Relaxed surfaces of Ni2MnFeB4 (Pmm2)

Miller indices refer to the conventional cell with roughly a = 2.9 Å, b = 3.0 Å, c = 7.5 Å. A slab's termination, or an adsorbate's site, needn't be the most stable one. Unless it was free, the lattice is the bulk crystal's, which may come from another functional.

A (111) slab (24 B, 6 Fe, 6 Mn and 12 Ni atoms, net moment 4.2 μB), relaxed in r2SCAN with the first 16 atoms held:
48
Lattice="4.1776 0 0 2.0894 7.6585 0 0 0 25.0581" pbc="T T F"
B 1.043 2.634 11.166
B 2.088 6.438 11.159
Fe 3.132 3.165 11.317
Ni 4.176 6.934 11.3
Mn 4.176 0.796 11.731
Ni 5.221 4.66 11.741
B 2.087 1.355 11.889
B 3.132 5.155 11.881
B 3.131 2.065 13.176
B 4.176 5.869 13.169
Fe 1.042 2.595 13.326
Ni 2.087 6.365 13.309
Mn 2.087 0.227 13.74
Ni 3.131 4.091 13.75
B 4.175 0.786 13.899
B 5.22 4.585 13.89
B 1.084 3.791 7.203
B 2.067 7.555 7.183
Fe 3.169 4.26 7.336
Ni 2.109 0.375 7.37
Mn 4.215 1.894 7.688
B 2.105 2.48 7.708
Ni 5.28 5.769 7.714
B 3.154 6.293 7.685
B 3.142 3.185 9.129
B 4.172 6.964 9.083
Fe 1.062 3.722 9.324
Ni 2.096 7.493 9.32
Mn 2.096 1.359 9.712
Ni 3.141 5.228 9.729
B 4.179 1.922 9.886
B 5.227 5.717 9.865
B 1.039 1.499 15.175
B 2.086 5.298 15.197
Fe 3.134 2.023 15.312
Ni 4.164 5.794 15.348
Ni 1.045 3.528 15.719
Mn 2.07 7.324 15.728
B 2.096 0.256 15.926
B 3.141 4.022 15.955
B 3.121 0.942 17.333
Fe 1.013 1.457 17.313
B 4.187 4.651 17.323
Ni 2.074 5.242 17.351
Ni 3.117 2.965 17.7
B 1.111 3.405 17.838
Mn 4.161 6.763 17.847
B 2.08 7.326 17.857

A (110) slab (20 B, 5 Fe, 5 Mn and 10 Ni atoms, net moment 3.8 μB), relaxed in r2SCAN with the first 16 atoms held:
40
Lattice="4.1776 0 0 0 7.3681 0 0 0 23.6796" pbc="T T F"
B 1.043 4.218 10.273
Fe 3.132 4.77 10.273
Ni 1.043 6.325 10.273
B 3.132 6.838 10.273
B 4.176 0.508 11.318
Ni 2.087 1.024 11.318
Mn 4.176 2.604 11.318
B 2.087 3.185 11.318
B 3.131 4.218 12.362
Fe 1.042 4.77 12.362
Ni 3.131 6.325 12.362
B 1.042 6.838 12.362
B 2.087 0.508 13.406
Ni 4.175 1.024 13.406
Mn 2.087 2.604 13.406
B 4.175 3.185 13.406
Mn 4.175 2.59 7.077
B 4.139 0.49 7.176
B 2.087 3.157 7.21
Ni 2.08 1.043 7.252
B 1.047 6.793 8.025
B 3.145 4.232 8.062
Fe 1.074 4.73 8.201
Ni 3.169 6.322 8.169
B 2.08 0.466 9.183
B 4.166 3.204 9.229
Ni 0.014 1.034 9.276
Mn 2.103 2.6 9.281
Fe 3.122 4.766 14.407
Ni 1.037 6.318 14.379
B 1.05 4.196 14.454
B 3.138 6.863 14.49
Ni 2.049 1.011 15.514
Mn 4.126 2.59 15.527
B 2.077 3.168 15.628
B 0 0.47 15.658
Fe 1.014 4.776 16.438
B 3.083 4.301 16.493
Ni 3.102 6.302 16.455
B 1.084 6.778 16.496

A (001) slab (8 B, 2 Fe, 2 Mn and 4 Ni atoms, net moment 2.5 μB), relaxed in r2SCAN with the first 8 atoms held:
16
Lattice="2.9544 0 0 0 2.9536 0 0 0 27.4358" pbc="T T F"
Ni 0 1.477 10.86
B 1.477 0 11.374
B 1.477 1.477 12.412
Ni 0 0 12.928
Mn 1.477 1.477 14.508
B 0 0 15.089
B 0 1.477 16.122
Fe 1.477 0 16.674
Mn 1.477 1.477 7.089
B 0 0 7.737
B 0 1.477 8.752
Fe 1.477 0 9.302
Ni 0 1.477 18.212
B 1.477 0 18.761
B 1.477 1.477 19.817
Ni 0 0 20.193

A (112) slab (24 B, 6 Fe, 6 Mn and 12 Ni atoms, net moment 5.8 μB), relaxed in r2SCAN with the first 18 atoms held:
48
Lattice="4.1776 0 0 0.0011 8.47 0 0 0 24.6573" pbc="T T F"
B 1.044 4.403 10.249
B 1.043 1.094 10.774
Mn 4.177 7.645 10.886
Fe 3.132 1.574 11.046
B 2.088 8.15 11.173
B 2.088 4.791 11.67
Ni 1.043 2.926 11.813
Ni 4.176 5.24 11.924
B 3.132 3.373 12.066
B 3.131 0.064 12.591
Mn 2.088 6.614 12.704
Fe 1.042 0.543 12.863
B 4.176 7.12 12.99
B 4.176 3.761 13.487
Ni 3.131 1.896 13.63
Ni 2.087 4.209 13.741
B 1.042 2.343 13.883
B 1.043 7.504 14.408
Mn 0.06 1.125 7.201
B 1.084 3.215 7.203
B 2.08 1.877 7.541
Fe 3.206 3.59 7.48
B 2.055 6.854 8.067
Ni 1.096 4.994 8.167
B 3.149 5.501 8.294
Ni 4.169 7.272 8.34
Mn 2.091 0.221 8.956
B 3.13 2.123 8.972
Fe 1.021 2.612 9.256
B 4.174 0.693 9.354
B 4.164 5.804 9.804
Ni 3.129 3.967 10.012
Ni 2.087 6.272 10.125
Mn 4.167 5.565 14.505
Fe 3.137 7.968 14.654
B 2.103 6.116 14.824
Ni 1.01 0.875 15.334
B 2.079 2.732 15.304
B 3.152 1.269 15.695
Ni 4.158 3.166 15.91
B 3.132 6.489 16.34
Mn 2.079 4.618 16.447
Fe 1.023 6.991 16.437
B 0.014 5.161 16.605
B 0.026 1.569 17.189
Ni 2.08 2.075 17.2
Ni 3.147 8.336 17.205
B 1.114 0.261 17.434

A (110) slab (40 B, 10 Fe, 10 Mn and 20 Ni atoms, net moment 7.4 μB), relaxed in r2SCAN:
80
Lattice="4.1776 0 0 0 14.7362 0 0 0 24.724" pbc="T T F"
B 1.075 4.3 7.214
Ni 1.072 6.306 7.243
B 3.078 6.797 7.197
Fe 3.152 4.786 7.254
B 2.095 3.173 8.06
B 4.173 7.825 8.051
Mn 0.028 9.983 8.095
B 4.162 0.531 8.228
Mn 0.032 2.593 8.181
Ni 2.116 8.397 8.187
B 2.106 10.516 8.242
Ni 2.094 1.042 8.284
B 1.058 14.148 9.024
B 3.154 11.601 9.091
B 3.127 4.21 9.248
B 1.036 6.869 9.214
Fe 1.09 12.098 9.222
Ni 3.187 13.691 9.181
Fe 1.048 4.774 9.31
Ni 3.133 6.328 9.318
B 2.073 0.459 10.197
B 4.177 10.567 10.247
Ni 4.168 1.05 10.307
Mn 2.083 2.611 10.28
B 4.164 3.2 10.316
B 2.089 7.878 10.292
Ni 0.011 8.395 10.261
Mn 2.11 9.955 10.299
B 1.054 11.591 11.291
Fe 3.136 12.139 11.27
Ni 1.041 13.697 11.255
B 3.134 14.195 11.277
B 1.028 4.234 11.366
Fe 3.113 4.78 11.36
Ni 1.031 6.337 11.368
B 3.123 6.847 11.362
B 4.173 0.516 12.346
Ni 2.088 1.017 12.328
Mn 0.006 9.984 12.333
B 2.093 10.557 12.344
Mn 4.168 2.616 12.391
B 2.082 3.189 12.38
B 0.002 7.884 12.378
Ni 2.087 8.385 12.396
B 3.12 4.223 13.433
B 1.04 6.826 13.447
B 3.146 11.602 13.358
Fe 1.061 12.148 13.364
Ni 3.143 13.705 13.356
B 1.051 14.215 13.362
Fe 1.038 4.771 13.454
Ni 3.133 6.329 13.469
B 2.085 0.51 14.432
Mn 2.064 2.587 14.425
Ni 0.006 8.418 14.417
Mn 2.091 9.979 14.444
B 0.01 10.568 14.408
Ni 4.163 1.027 14.463
B 4.175 3.199 14.477
B 2.101 7.827 14.527
Fe 3.126 12.142 15.414
Ni 1.041 13.696 15.406
Fe 3.084 4.73 15.502
Ni 0.987 6.323 15.543
B 1.047 11.578 15.476
B 3.138 14.237 15.51
B 1.021 4.233 15.633
B 3.116 6.78 15.7
Ni 2.081 8.41 16.44
Ni 2.058 1.029 16.538
B 2.068 3.148 16.482
B 0.012 7.9 16.496
Mn 4.142 9.961 16.543
Mn 4.146 2.615 16.629
B 0.002 0.457 16.673
B 2.08 10.541 16.664
B 3.099 11.668 17.51
Fe 1.023 12.154 17.47
Ni 3.103 13.674 17.481
B 1.096 14.165 17.527
